Relaxed point defects in NaMg4Al5BeZn5Li4Te20 (I-4)

Each is one defect in a periodic cell, named by the atoms that it adds and removes. Nearby atoms may have rearranged, and its site needn't be the most stable one. Unless it was free, the lattice is the bulk crystal's, which may come from another functional.

Li in place of one Te atom (Al10Be2Li9Mg8Na2Te39Zn10, charge +2, atomic moments summing to 0.3 μB), relaxed in r2SCAN:
80
Lattice="0 0 12.1337 14.1511 0 0 0 14.1511 0" pbc="T T T"
Mg 2.835 5.657 0.046
Al 7.023 7.12 0.006
Na 0.235 0.394 0.105
Mg 11.298 8.682 0.129
Te 11.787 13.49 1.325
Te 6.386 2.147 1.492
Te 10.717 3.613 1.497
Te 9.026 7.871 1.543
Te 3.359 10.648 1.466
Te 7.744 12.047 1.502
Te 0.537 5.089 1.586
Te 5.095 6.301 1.586
Te 2.541 0.855 1.702
Te 13.572 9.149 1.655
Zn 11.192 1.383 2.85
Li 12.713 11.435 2.935
Zn 7.009 0.009 2.969
Li 1.4 2.894 3.045
Li 9.837 5.698 3.029
Be 14.137 7.119 2.955
Li 4.22 8.524 2.989
Zn 2.878 12.769 2.973
Zn 5.732 4.196 3.136
Zn 8.427 9.95 3.096
Te 12.121 6.584 4.317
Te 9.161 0.614 4.417
Te 1.968 7.662 4.365
Te 13.296 1.952 4.454
Te 7.904 4.575 4.541
Te 6.29 9.5 4.476
Te 10.637 10.508 4.486
Te 0.728 12.218 4.456
Te 4.961 13.45 4.526
Te 3.516 3.736 4.568
Mg 13.17 4.426 5.602
Na 6.975 7.005 5.896
Mg 1.513 9.956 5.912
Al 0.002 0.019 6.049
Al 2.81 5.798 6.046
Al 11.408 8.495 6.003
Mg 4.227 1.525 6.107
Al 8.499 2.591 6.085
Al 5.694 11.422 6.077
Mg 9.836 12.614 6.096
Te 9.397 7.793 7.464
Te 1.954 0.797 7.603
Te 0.762 5.047 7.629
Te 13.434 9.223 7.553
Te 3.624 10.704 7.56
Te 12.108 13.431 7.583
Te 6.493 1.987 7.698
Te 4.698 6.415 7.655
Te 7.613 12.167 7.72
Li 10.966 1.686 8.566
Li 5.615 4.256 9.019
Zn 4.187 8.559 9.006
Li 8.429 9.878 8.994
Be 7.022 0.014 9.056
Zn 1.327 2.849 9.148
Zn 0.036 7.178 9.084
Zn 12.733 11.257 9.094
Li 2.769 12.784 9.12
Zn 9.857 6.281 9.427
Te 13.148 2.431 10.318
Te 9.059 0.612 10.393
Te 7.819 5.145 10.538
Te 6.294 9.083 10.547
Te 5.049 13.624 10.457
Li 12.151 13.721 10.532
Te 3.479 3.435 10.6
Te 12.118 6.465 10.648
Te 2.084 7.931 10.592
Te 10.532 10.772 10.555
Te 0.592 11.966 10.596
Mg 8.579 2.872 12.023
Mg 5.536 11.347 12.006
Al 4.341 1.416 12.09
Al 12.735 4.303 12.11
Al 1.288 9.97 12.128
Al 9.707 12.799 12.072

Li in place of one Te atom (Al10Be2Li9Mg8Na2Te39Zn10, charge -2, atomic moments summing to 0.3 μB), loosely relaxed in r2SCAN:
80
Lattice="0 0 12.1337 14.1511 0 0 0 14.1511 0" pbc="T T T"
Mg 2.852 5.633 0.102
Mg 11.302 8.568 0.05
Te 11.809 13.544 1.264
Te 6.388 2.177 1.499
Te 10.722 3.599 1.477
Te 9.025 7.849 1.521
Te 3.354 10.647 1.491
Te 7.752 12.011 1.485
Te 0.549 5.089 1.616
Te 5.121 6.291 1.613
Te 2.459 0.879 1.687
Te 13.559 9.108 1.655
Zn 11.213 1.378 2.919
Li 12.698 11.449 2.873
Zn 7.074 0.015 2.95
Be 14.126 7.081 3.023
Li 4.251 8.506 3.009
Zn 2.841 12.802 2.98
Li 9.863 5.696 3.072
Zn 8.465 9.915 3.086
Li 1.322 2.924 3.165
Zn 5.839 4.243 3.254
Te 9.127 0.674 4.413
Te 12.16 6.516 4.403
Te 1.988 7.67 4.382
Te 6.335 9.453 4.511
Te 10.646 10.538 4.485
Te 0.69 12.251 4.473
Te 4.962 13.446 4.503
Te 13.221 2.087 4.571
Te 3.541 3.727 4.578
Te 7.984 4.573 4.663
Mg 1.461 9.957 5.933
Al 14.062 0.094 6.044
Al 11.361 8.46 5.982
Al 2.752 5.757 6.072
Na 7.172 7.029 6.07
Al 5.709 11.417 6.056
Mg 9.836 12.706 6.057
Mg 4.245 1.526 6.16
Mg 12.076 4.286 6.315
Al 8.984 2.731 6.442
Te 0.648 5.032 7.511
Te 3.637 10.678 7.537
Te 1.917 0.805 7.6
Te 4.705 6.366 7.628
Te 9.576 7.745 7.638
Te 13.436 9.198 7.552
Te 12.083 13.446 7.629
Te 6.492 1.988 7.662
Te 7.613 12.166 7.712
Zn 10.415 5.167 8.316
Li 10.797 2.555 8.536
Be 6.99 0.061 9.024
Zn 4.199 8.502 8.997
Li 8.459 9.83 8.988
Zn 1.32 2.966 9.059
Li 5.734 4.228 9.099
Zn 14.134 7.072 9.116
Zn 12.729 11.271 9.063
Li 2.79 12.783 9.094
Te 13.201 2.5 10.344
Li 11.822 0.071 10.375
Te 9.034 0.629 10.397
Te 7.994 5.186 10.388
Te 6.281 9.066 10.544
Te 5.043 13.633 10.496
Te 3.48 3.448 10.596
Te 12.038 6.42 10.568
Te 2.098 7.862 10.59
Te 10.546 10.762 10.564
Te 0.654 11.854 10.564
Mg 8.553 2.983 11.945
Mg 5.536 11.318 12.003
Al 9.716 12.8 12.049
Na 0.264 0.306 12.054
Al 4.326 1.451 12.124
Al 12.73 4.408 12.098
Al 7.061 6.988 12.051
Al 1.301 9.889 12.13

Mg in place of one Te atom (Al10Be2Li8Mg9Na2Te39Zn10, charge +2), relaxed in r2SCAN:
80
Lattice="0 0 12.1337 14.1511 0 0 0 14.1511 0" pbc="T T T"
Al 4.308 1.398 0.004
Al 7.007 7.098 0.036
Al 1.28 9.953 0.016
Mg 2.837 5.638 0.09
Mg 11.278 8.681 0.15
Te 11.855 13.529 1.288
Te 6.366 2.138 1.528
Te 10.691 3.607 1.52
Te 3.351 10.636 1.489
Te 7.767 12.063 1.519
Te 0.504 5.065 1.571
Te 5.116 6.25 1.644
Te 9.014 7.861 1.562
Te 2.479 0.824 1.719
Te 13.556 9.136 1.676
Zn 11.177 1.356 2.874
Li 12.706 11.45 2.928
Zn 7.021 0.013 3.009
Be 14.115 7.091 2.97
Li 4.21 8.498 2.997
Zn 2.859 12.753 3.003
Li 1.393 2.903 3.07
Li 9.804 5.694 3.075
Zn 8.423 9.952 3.102
Zn 5.82 4.167 3.255
Te 12.102 6.567 4.342
Te 1.95 7.645 4.369
Te 9.156 0.628 4.452
Te 13.285 1.963 4.477
Te 6.285 9.499 4.479
Te 10.637 10.499 4.49
Te 0.706 12.207 4.487
Te 4.95 13.44 4.542
Te 3.526 3.72 4.585
Te 7.994 4.511 4.683
Mg 12.972 4.38 5.725
Na 6.924 6.972 5.88
Mg 1.496 9.937 5.931
Al 2.787 5.778 6.048
Al 11.376 8.481 6.016
Al 14.148 0.031 6.054
Mg 4.254 1.521 6.138
Al 5.687 11.411 6.09
Mg 9.797 12.6 6.075
Al 8.77 2.587 6.326
Te 9.352 7.79 7.461
Te 1.945 0.792 7.621
Te 0.716 5.052 7.618
Te 13.401 9.231 7.568
Te 3.62 10.675 7.572
Te 12.075 13.45 7.589
Te 6.524 1.975 7.699
Te 4.665 6.378 7.681
Te 7.6 12.155 7.743
Mg 10.743 1.872 8.29
Li 5.566 4.192 9.043
Zn 4.173 8.529 9.031
Li 8.4 9.858 9.017
Be 6.994 0.017 9.062
Zn 1.281 2.87 9.105
Zn 0.014 7.182 9.099
Zn 12.71 11.249 9.146
Li 2.784 12.762 9.127
Zn 9.809 6.27 9.417
Te 13.022 2.481 10.215
Te 9.049 0.622 10.408
Te 7.788 5.131 10.547
Te 5.047 13.618 10.498
Li 12.074 13.833 10.51
Te 3.409 3.401 10.633
Te 12.073 6.478 10.645
Te 2.067 7.905 10.62
Te 6.274 9.064 10.582
Te 10.509 10.769 10.571
Te 0.597 11.942 10.598
Na 0.31 0.473 12.035
Mg 5.542 11.337 12.04
Mg 8.546 2.882 12.056
Al 12.67 4.324 12.105
Al 9.746 12.8 12.103

Mg in place of one Te atom (Al10Be2Li8Mg9Na2Te39Zn10, charge +4), relaxed in r2SCAN:
80
Lattice="0 0 12.1337 14.1511 0 0 0 14.1511 0" pbc="T T T"
Al 12.797 4.255 0.036
Mg 2.891 5.69 0.038
Mg 11.334 8.478 0.038
Al 1.291 9.884 0.017
Al 9.619 12.69 0.004
Na 0.321 14.044 0.741
Te 3.374 10.636 1.447
Te 6.5 2.157 1.479
Te 10.73 3.628 1.499
Te 5.125 6.34 1.548
Te 9.064 7.862 1.52
Te 11.665 13.406 1.462
Te 0.604 5.081 1.579
Te 13.562 9.053 1.623
Te 7.701 11.989 1.577
Te 2.726 0.941 1.714
Zn 11.182 1.458 2.862
Li 12.736 11.271 2.932
Zn 3.042 12.821 2.869
Zn 7.1 0.029 2.974
Li 1.441 2.911 2.989
Zn 5.689 4.232 3.04
Be 0.017 7.056 2.985
Li 4.256 8.505 3.018
Li 9.864 5.727 3.062
Zn 8.469 9.872 3.139
Te 12.181 6.503 4.344
Te 13.373 1.969 4.37
Te 2.005 7.6 4.362
Te 0.85 12.138 4.38
Te 9.211 0.699 4.49
Te 7.802 4.679 4.484
Te 6.322 9.44 4.509
Te 10.675 10.486 4.506
Te 5.05 13.402 4.541
Te 3.498 3.709 4.554
Al 13.664 13.906 5.586
Mg 4.906 1.727 5.737
Mg 12.688 4.28 5.93
Mg 1.559 9.843 5.936
Al 8.542 2.785 6.029
Al 11.404 8.414 5.984
Al 2.821 5.757 6.069
Na 7.126 7.07 6.084
Al 5.764 11.363 6.1
Mg 9.803 12.585 6.073
Te 10.545 3.609 7.501
Te 13.494 9.094 7.522
Te 3.644 10.723 7.546
Te 0.74 4.93 7.598
Te 4.705 6.424 7.638
Te 9.514 7.873 7.615
Te 12.143 13.359 7.605
Te 7.668 12.12 7.742
Te 6.689 2.036 7.754
Li 11.422 1.623 8.948
Li 5.745 4.34 8.972
Zn 9.951 5.741 8.989
Zn 4.214 8.562 8.997
Zn 12.823 11.102 8.984
Be 7.183 14.136 9.024
Zn 0.029 7.044 9.125
Li 8.491 9.883 9.074
Li 2.944 12.636 9.304
Zn 1.344 3.275 9.542
Te 9.225 0.522 10.439
Te 5.194 13.649 10.433
Te 7.87 5.132 10.509
Te 6.322 9.068 10.533
Te 3.677 3.471 10.571
Te 12.089 6.249 10.555
Te 2.096 7.92 10.557
Te 10.639 10.764 10.594
Te 0.599 11.953 10.591
Te 13.508 2.109 10.735
Mg 12.245 13.467 10.779
Mg 8.649 2.894 11.961
Mg 5.569 11.308 11.987
Al 4.486 1.426 12.064
Al 7.088 7.087 12.098

Mg in place of one Te atom (Al10Be2Li8Mg9Na2Te39Zn10, charge -2), relaxed in r2SCAN:
80
Lattice="0 0 12.1337 14.1511 0 0 0 14.1511 0" pbc="T T T"
Al 4.336 1.401 0.03
Al 12.861 4.372 0.025
Mg 2.901 5.6 0.138
Al 6.99 7.059 0.059
Mg 11.291 8.57 0.127
Te 11.791 13.421 1.437
Te 6.435 2.146 1.494
Te 10.766 3.558 1.457
Te 3.362 10.612 1.52
Te 7.816 12.01 1.47
Te 2.346 0.784 1.561
Te 9.029 7.803 1.613
Te 0.639 5.068 1.696
Te 5.095 6.317 1.736
Te 13.6 9.084 1.667
Zn 11.248 1.355 2.92
Zn 7.07 14.128 2.933
Be 0.034 7.083 3.031
Li 12.72 11.362 2.979
Zn 2.819 12.793 2.961
Li 1.408 2.836 3.12
Li 9.914 5.584 3.122
Li 4.223 8.535 3.082
Zn 8.495 9.946 3.09
Zn 5.83 4.181 3.23
Te 9.146 0.559 4.435
Te 12.246 6.456 4.393
Te 2.012 7.671 4.438
Te 13.311 1.998 4.52
Te 6.333 9.499 4.477
Te 0.729 12.191 4.513
Te 4.954 13.434 4.48
Te 3.568 3.69 4.593
Te 10.664 10.436 4.556
Te 7.977 4.437 4.715
Na 7.223 7.073 5.905
Al 11.392 8.341 6.017
Mg 1.466 9.93 6.008
Al 14.055 0.015 6.066
Mg 4.151 1.445 6.147
Al 2.862 5.765 6.077
Al 5.707 11.416 6.065
Mg 9.888 12.605 6.124
Mg 12.601 4.211 6.26
Al 8.661 2.371 6.424
Mg 9.977 4.734 7.195
Te 1.887 0.781 7.638
Te 0.842 5.043 7.609
Te 4.839 6.394 7.592
Te 9.592 7.547 7.649
Te 13.412 9.188 7.596
Te 3.666 10.656 7.571
Te 6.341 1.857 7.738
Te 7.613 12.106 7.734
Te 12.081 13.465 7.654
Li 10.848 2.079 8.374
Zn 4.266 8.481 9.028
Li 8.475 9.72 8.983
Li 5.703 4.215 9.085
Zn 0.039 7.097 9.135
Zn 12.707 11.309 9.135
Li 2.808 12.767 9.107
Be 6.99 14.11 9.127
Zn 1.381 2.929 9.197
Zn 10.599 4.258 9.749
Te 9.059 0.555 10.355
Te 13.262 2.511 10.384
Te 0.709 11.776 10.541
Te 3.565 3.429 10.647
Te 7.769 5.231 10.579
Te 2.166 7.815 10.613
Te 6.307 9.085 10.613
Te 10.552 10.693 10.581
Te 5.029 13.57 10.554
Te 12.142 6.435 10.685
Mg 8.662 2.93 11.815
Na 14.141 0.155 11.948
Al 9.819 12.806 12.008
Al 1.34 9.85 12.131
Mg 5.555 11.31 12.087

Mg in place of one Te atom (Al10Be2Li8Mg9Na2Te39Zn10, charge -4), loosely relaxed in r2SCAN:
80
Lattice="0 0 12.1337 14.1511 0 0 0 14.1511 0" pbc="T T T"
Al 4.308 1.376 0.003
Mg 2.798 5.586 0.037
Al 7.02 7.062 0.039
Al 1.328 9.827 0.009
Al 12.851 4.301 0.069
Mg 11.325 8.55 0.069
Na 14.118 14.087 0.088
Te 6.329 2.143 1.513
Te 10.79 3.482 1.487
Te 9.046 7.925 1.539
Te 3.352 10.595 1.532
Te 7.761 11.96 1.51
Te 2.363 0.776 1.607
Te 4.945 6.426 1.564
Te 11.712 13.335 1.57
Te 0.616 5.086 1.721
Te 13.586 9.07 1.68
Li 10.008 5.734 2.892
Zn 7.229 0.023 2.988
Zn 2.875 12.793 3.011
Zn 11.137 1.274 3.078
Zn 5.627 4.325 3.085
Be 14.134 7.072 3.098
Li 4.196 8.533 3.109
Zn 8.489 9.961 3.149
Li 12.689 11.3 3.066
Li 1.374 2.828 3.151
Te 7.86 4.863 4.143
Te 12.202 6.444 4.432
Te 13.306 1.974 4.544
Te 1.993 7.645 4.475
Te 6.305 9.503 4.512
Te 0.745 12.167 4.521
Te 4.99 13.454 4.509
Te 9.041 0.903 4.587
Te 3.537 3.662 4.621
Te 10.598 10.537 4.649
Na 7.059 7.049 5.917
Al 11.335 8.358 5.987
Mg 1.445 9.909 6.027
Al 14.09 0.018 6.078
Al 2.756 5.692 6.132
Al 5.715 11.448 6.088
Mg 9.838 12.889 6.112
Mg 4.328 1.479 6.244
Zn 9.198 4.693 6.417
Mg 11.938 3.836 6.466
Al 9.587 2.595 7.486
Te 0.64 4.931 7.522
Te 1.954 0.77 7.615
Te 9.526 7.53 7.594
Te 13.38 9.121 7.589
Te 3.654 10.647 7.575
Te 4.749 6.32 7.654
Te 12.147 13.402 7.69
Te 6.509 1.888 7.791
Te 7.633 12.123 7.753
Mg 10.316 4.827 8.883
Li 8.504 9.725 8.934
Zn 4.232 8.46 9.014
Zn 1.412 2.939 9.12
Li 5.814 4.155 9.093
Zn 14.136 6.984 9.067
Zn 12.738 11.253 9.111
Li 2.803 12.767 9.115
Be 6.977 14.138 9.141
Li 11.358 1.647 9.164
Te 9.054 0.493 10.502
Te 3.583 3.423 10.611
Te 7.88 5.172 10.617
Te 2.084 7.809 10.562
Te 6.308 9.068 10.552
Te 10.573 10.676 10.57
Te 0.713 11.756 10.557
Te 5.014 13.527 10.562
Te 13.548 2.36 10.659
Te 12.113 6.34 10.675
Mg 8.576 2.86 11.978
Mg 5.55 11.266 12.083
Al 9.789 12.714 12.104

Mg in place of one Te atom (Al10Be2Li8Mg9Na2Te39Zn10, charge +3, atomic moments summing to 0.3 μB), relaxed in r2SCAN:
80
Lattice="0 0 12.1337 14.1511 0 0 0 14.1511 0" pbc="T T T"
Al 7.009 7.113 0.035
Al 1.294 9.965 0.023
Mg 2.828 5.649 0.075
Mg 11.285 8.676 0.171
Te 11.849 13.527 1.315
Te 6.365 2.142 1.516
Te 10.689 3.615 1.514
Te 3.358 10.646 1.501
Te 7.769 12.057 1.527
Te 0.501 5.066 1.565
Te 5.1 6.273 1.629
Te 9.011 7.858 1.573
Te 2.498 0.848 1.741
Te 13.569 9.145 1.671
Zn 11.219 1.396 2.854
Li 12.726 11.444 2.93
Zn 6.989 0.004 2.983
Be 14.123 7.105 2.956
Li 4.208 8.509 3.01
Zn 2.861 12.763 2.994
Li 1.38 2.906 3.07
Li 9.834 5.698 3.064
Zn 8.428 9.942 3.117
Zn 5.736 4.174 3.184
Te 12.109 6.59 4.325
Te 9.187 0.561 4.43
Te 1.953 7.647 4.372
Te 13.269 1.981 4.504
Te 6.283 9.509 4.479
Te 10.65 10.497 4.479
Te 0.712 12.215 4.482
Te 4.954 13.449 4.548
Te 3.511 3.733 4.597
Te 7.944 4.509 4.61
Mg 13.19 4.471 5.616
Na 6.945 6.979 5.855
Mg 1.504 9.942 5.924
Al 0.008 0.033 6.044
Al 11.394 8.491 6.015
Mg 4.204 1.515 6.122
Al 8.412 2.462 6.081
Al 2.816 5.807 6.067
Al 5.672 11.41 6.094
Mg 9.792 12.535 6.106
Te 9.358 7.797 7.441
Te 1.934 0.787 7.631
Te 13.417 9.234 7.565
Te 3.611 10.688 7.576
Te 12.082 13.411 7.58
Te 0.761 5.075 7.65
Te 4.708 6.417 7.671
Te 6.474 1.968 7.759
Te 7.588 12.146 7.752
Mg 10.799 1.651 8.461
Zn 4.184 8.55 9.035
Li 8.399 9.849 9.01
Zn 1.284 2.869 9.1
Li 5.558 4.265 9.069
Zn 0.033 7.206 9.109
Li 2.772 12.762 9.131
Be 6.974 14.123 9.089
Zn 12.728 11.205 9.176
Zn 9.818 6.314 9.421
Te 13.021 2.465 10.219
Te 9.01 0.618 10.433
Te 7.798 5.152 10.542
Te 5.026 13.611 10.508
Te 3.406 3.406 10.625
Te 12.086 6.492 10.639
Te 2.082 7.925 10.619
Te 6.282 9.077 10.584
Te 10.507 10.76 10.578
Te 0.598 11.96 10.613
Li 12.142 13.739 10.562
Mg 5.539 11.332 12.049
Na 0.311 0.479 12.097
Al 4.298 1.407 12.131
Mg 8.535 2.919 12.06
Al 12.665 4.339 12.097
Al 9.754 12.78 12.121

Mg in place of one Te atom (Al10Be2Li8Mg9Na2Te39Zn10, charge +1, atomic moments summing to 0.3 μB), relaxed in r2SCAN:
80
Lattice="0 0 12.1337 14.1511 0 0 0 14.1511 0" pbc="T T T"
Na 0.262 0.393 0.012
Al 7.05 7.082 0.012
Al 1.266 9.929 0.012
Mg 2.849 5.635 0.086
Mg 11.29 8.667 0.118
Te 11.803 13.523 1.297
Te 6.383 2.139 1.51
Te 10.704 3.603 1.516
Te 3.336 10.632 1.485
Te 7.752 12.038 1.496
Te 0.53 5.075 1.585
Te 5.149 6.243 1.619
Te 9.043 7.846 1.561
Te 2.492 0.862 1.726
Te 13.549 9.104 1.683
Zn 11.225 1.371 2.913
Li 12.7 11.439 2.908
Zn 7.019 0 2.979
Be 14.113 7.053 3.022
Li 4.225 8.49 2.99
Zn 2.85 12.768 2.982
Li 1.367 2.931 3.119
Li 9.861 5.686 3.114
Zn 8.446 9.947 3.096
Zn 5.849 4.164 3.254
Te 9.142 0.601 4.419
Te 12.153 6.47 4.44
Te 1.962 7.658 4.373
Te 13.264 2.056 4.51
Te 6.299 9.492 4.477
Te 10.646 10.497 4.501
Te 0.697 12.228 4.472
Te 4.948 13.437 4.526
Te 3.549 3.734 4.575
Te 8.009 4.484 4.689
Na 6.969 6.962 5.885
Mg 1.479 9.95 5.929
Al 14.108 0.077 6.014
Al 11.403 8.449 5.99
Mg 4.2 1.511 6.128
Al 2.764 5.772 6.051
Al 5.685 11.411 6.079
Mg 9.808 12.62 6.084
Mg 12.426 4.233 6.216
Al 8.709 2.512 6.334
Te 9.381 7.802 7.47
Te 1.907 0.804 7.614
Te 0.696 5.04 7.568
Te 13.406 9.235 7.572
Te 3.618 10.681 7.567
Te 12.062 13.51 7.586
Te 6.445 1.955 7.696
Te 4.668 6.391 7.654
Te 7.594 12.156 7.733
Mg 10.91 2.184 8.115
Li 5.59 4.218 9.028
Zn 4.176 8.526 9.02
Li 8.415 9.867 9.012
Be 6.988 0.023 9.063
Zn 1.292 2.924 9.097
Zn 0.051 7.137 9.063
Zn 12.707 11.295 9.11
Li 2.773 12.785 9.118
Zn 9.894 6.166 9.32
Te 13.105 2.461 10.301
Te 9.077 0.637 10.354
Te 7.835 5.115 10.517
Te 5.045 13.613 10.508
Li 12.013 13.918 10.482
Te 3.443 3.417 10.615
Te 12.105 6.461 10.631
Te 2.078 7.897 10.613
Te 6.283 9.054 10.572
Te 10.516 10.779 10.561
Te 0.598 11.929 10.6
Mg 8.577 2.86 12.034
Mg 5.526 11.318 12.033
Al 4.313 1.416 12.129
Al 12.705 4.319 12.126
Al 9.711 12.821 12.068

Mg in place of one Te atom (Al10Be2Li8Mg9Na2Te39Zn10, charge -1, atomic moments summing to 0.3 μB), relaxed in r2SCAN:
80
Lattice="0 0 12.1337 14.1511 0 0 0 14.1511 0" pbc="T T T"
Al 4.313 1.375 0.006
Al 7.038 7.035 0.02
Al 1.346 9.848 0.011
Al 12.886 4.373 0.067
Mg 2.88 5.591 0.089
Mg 11.29 8.627 0.168
Te 11.804 13.409 1.449
Te 6.363 2.119 1.537
Te 10.77 3.558 1.469
Te 3.378 10.612 1.516
Te 7.812 12.023 1.47
Te 2.337 0.766 1.555
Te 5.08 6.336 1.646
Te 9.027 7.817 1.606
Te 0.663 5.053 1.718
Te 13.613 9.09 1.695
Zn 11.258 1.354 2.901
Be 0.049 7.074 3.033
Li 12.722 11.357 3.013
Zn 2.825 12.784 2.96
Zn 7.044 14.11 2.967
Li 1.402 2.802 3.122
Li 9.889 5.607 3.079
Li 4.226 8.525 3.069
Zn 8.472 9.95 3.09
Zn 5.727 4.226 3.158
Te 9.161 0.564 4.425
Te 12.215 6.469 4.373
Te 2.008 7.669 4.445
Te 13.303 1.984 4.535
Te 6.33 9.486 4.489
Te 0.732 12.198 4.521
Te 4.946 13.429 4.502
Te 3.534 3.682 4.594
Te 7.883 4.503 4.6
Te 10.646 10.435 4.563
Na 7.186 7.078 5.973
Al 11.393 8.351 6.023
Mg 1.471 9.936 6.013
Al 14.078 0.009 6.093
Mg 12.679 4.253 6.109
Al 2.827 5.752 6.076
Al 5.711 11.409 6.076
Mg 9.901 12.609 6.139
Mg 4.191 1.464 6.155
Al 8.619 2.478 6.218
Mg 9.885 4.674 7.201
Te 1.914 0.782 7.649
Te 0.795 5.032 7.628
Te 4.79 6.36 7.619
Te 13.403 9.198 7.598
Te 3.671 10.65 7.58
Te 6.438 1.884 7.7
Te 9.631 7.467 7.662
Te 7.631 12.102 7.74
Te 12.085 13.485 7.675
Li 10.849 1.995 8.564
Zn 4.252 8.476 9.026
Li 8.491 9.691 8.965
Li 5.746 4.209 9.088
Zn 0.031 7.12 9.135
Li 2.808 12.756 9.115
Be 7.026 14.121 9.111
Zn 1.374 2.903 9.203
Zn 12.702 11.317 9.153
Zn 10.717 4.445 9.646
Te 9.056 0.6 10.398
Te 13.268 2.504 10.433
Te 0.71 11.759 10.542
Te 5.049 13.573 10.516
Te 3.572 3.412 10.618
Te 7.877 5.162 10.576
Te 2.152 7.823 10.606
Te 6.326 9.052 10.582
Te 10.539 10.71 10.58
Te 12.184 6.474 10.765
Na 14.148 0.116 11.951
Mg 8.559 2.886 11.978
Al 9.831 12.817 12.024
Mg 5.568 11.297 12.055

Mg in place of one Te atom (Al10Be2Li8Mg9Na2Te39Zn10, charge -3, atomic moments summing to 0.3 μB), loosely relaxed in r2SCAN:
80
Lattice="0 0 12.1337 14.1511 0 0 0 14.1511 0" pbc="T T T"
Al 4.301 1.349 0.024
Al 12.842 4.291 0.046
Mg 2.811 5.564 0.03
Mg 11.342 8.561 0.036
Al 1.334 9.821 0.014
Mg 5.592 11.255 0.008
Al 9.808 12.751 0.006
Na 14.11 14.135 0.036
Te 6.323 2.121 1.545
Te 10.802 3.495 1.496
Te 5.009 6.37 1.52
Te 9.061 7.951 1.501
Te 3.358 10.583 1.543
Te 2.348 0.766 1.616
Te 7.786 12.048 1.581
Te 11.732 13.374 1.604
Te 0.617 5.058 1.697
Te 13.587 9.043 1.675
Li 10.069 5.785 2.834
Li 12.709 11.292 3.048
Zn 2.867 12.781 3.007
Zn 7.193 0.07 3.112
Zn 11.164 1.308 3.103
Zn 5.642 4.287 3.086
Be 0.009 7.048 3.078
Li 4.222 8.49 3.072
Zn 8.493 9.972 3.133
Li 1.368 2.826 3.17
Te 7.895 4.944 4.06
Te 12.22 6.432 4.437
Te 2.009 7.635 4.464
Te 6.307 9.518 4.484
Te 0.744 12.173 4.527
Te 4.977 13.453 4.538
Te 13.285 2.016 4.606
Te 3.557 3.668 4.624
Te 10.613 10.508 4.629
Te 9.093 0.935 4.677
Na 7.012 7.062 5.895
Al 11.35 8.35 5.993
Mg 1.448 9.9 6.022
Al 14.094 0.021 6.086
Al 2.76 5.695 6.13
Al 5.714 11.43 6.099
Mg 9.84 12.826 6.102
Mg 4.304 1.481 6.243
Mg 11.991 3.999 6.421
Zn 9.061 4.708 6.365
Al 9.36 2.588 7.49
Te 0.659 4.938 7.537
Te 1.955 0.759 7.63
Te 9.489 7.536 7.564
Te 13.377 9.13 7.6
Te 3.657 10.631 7.582
Te 4.741 6.309 7.67
Te 12.139 13.387 7.669
Te 6.493 1.858 7.83
Te 7.635 12.11 7.76
Mg 10.328 4.96 8.738
Zn 4.244 8.462 9.036
Li 8.497 9.735 8.962
Li 11.285 1.558 9.064
Zn 1.391 2.919 9.128
Li 5.783 4.148 9.115
Zn 0.006 6.998 9.08
Zn 12.728 11.259 9.133
Li 2.813 12.75 9.127
Be 6.992 14.098 9.186
Te 9.061 0.507 10.522
Te 13.447 2.371 10.574
Te 3.569 3.381 10.614
Te 7.929 5.096 10.582
Te 12.105 6.328 10.644
Te 2.102 7.806 10.569
Te 6.324 9.051 10.577
Te 10.564 10.712 10.588
Te 0.711 11.75 10.561
Te 5.028 13.5 10.591
Mg 8.569 2.837 12.058
Al 7.081 7.021 12.132

Zn in place of one Te atom (Al10Be2Li8Mg8Na2Te39Zn11, charge +2), relaxed in r2SCAN:
80
Lattice="0 0 12.1337 14.1511 0 0 0 14.1511 0" pbc="T T T"
Mg 2.85 5.568 0.044
Al 7.061 7.095 0.035
Al 12.82 4.293 0.071
Al 1.364 9.847 0.051
Mg 11.336 8.694 0.208
Te 2.355 0.728 1.538
Te 6.336 2.087 1.545
Te 10.774 3.53 1.539
Te 3.428 10.591 1.508
Te 7.817 12.053 1.536
Te 11.823 13.354 1.502
Te 5.075 6.328 1.571
Te 9.048 7.845 1.586
Te 0.62 5.028 1.668
Te 13.628 9.074 1.738
Zn 11.312 1.31 2.913
Zn 2.876 12.762 2.936
Zn 5.554 4.181 3.032
Li 9.896 5.656 2.996
Be 0.058 7.029 3.01
Zn 7.054 14.13 3.042
Li 1.406 2.769 3.064
Li 4.235 8.507 3.062
Zn 8.453 9.956 3.102
Li 12.758 11.331 3.076
Te 7.786 4.62 4.41
Te 12.166 6.442 4.373
Te 1.99 7.639 4.426
Te 9.228 0.651 4.5
Te 6.327 9.504 4.497
Te 0.793 12.177 4.508
Te 4.964 13.443 4.537
Te 13.338 1.926 4.551
Te 3.496 3.658 4.598
Te 10.632 10.423 4.587
Mg 12.814 4.232 5.937
Na 6.852 7.021 5.909
Al 8.45 2.669 5.979
Al 11.497 8.391 6
Mg 1.504 9.921 5.996
Al 2.762 5.732 6.06
Al 5.705 11.414 6.097
Al 0.042 14.115 6.104
Mg 4.276 1.492 6.174
Mg 9.926 12.611 6.17
Zn 9.725 4.761 6.687
Te 9.496 7.392 7.431
Te 0.728 4.99 7.636
Te 13.411 9.178 7.622
Te 3.668 10.649 7.596
Te 12.184 13.356 7.638
Te 2.001 0.766 7.662
Te 6.609 1.984 7.723
Te 4.656 6.319 7.692
Te 7.653 12.131 7.731
Li 5.684 4.221 9.049
Zn 4.201 8.494 9.039
Li 8.437 9.801 8.994
Li 11.312 1.288 9.14
Zn 0.077 7.124 9.097
Be 7.098 14.12 9.111
Zn 1.428 2.866 9.178
Zn 12.732 11.279 9.225
Li 2.819 12.732 9.155
Zn 9.971 6.115 9.627
Te 13.316 2.505 10.426
Te 9.066 0.573 10.484
Te 5.102 13.575 10.469
Te 3.593 3.388 10.615
Te 7.85 5.071 10.617
Te 2.127 7.817 10.627
Te 6.329 9.034 10.557
Te 10.53 10.695 10.584
Te 0.718 11.75 10.589
Te 12.202 6.478 10.77
Na 14.138 0.106 11.993
Al 4.304 1.327 12.112
Mg 8.586 2.791 12.126
Mg 5.602 11.312 12.051
Al 9.842 12.773 12.099
